Relaxed crystal structures

NiInO3 (R3), relaxed in r2SCAN+U:
{"group": "R3", "cell": {"a": 5.217, "c": 13.528}, "sites": [["In", "3a", 0, 0, 0.293], ["In", "3a", 0, 0, 0.7981], ["Ni", "3a", 0, 0, 0.014], ["Ni", "3a", 0, 0, 0.5069], ["O", "9b", 0.0661, 0.3636, 0.085], ["O", "9b", 0.6644, 0.945, 0.5806]]}
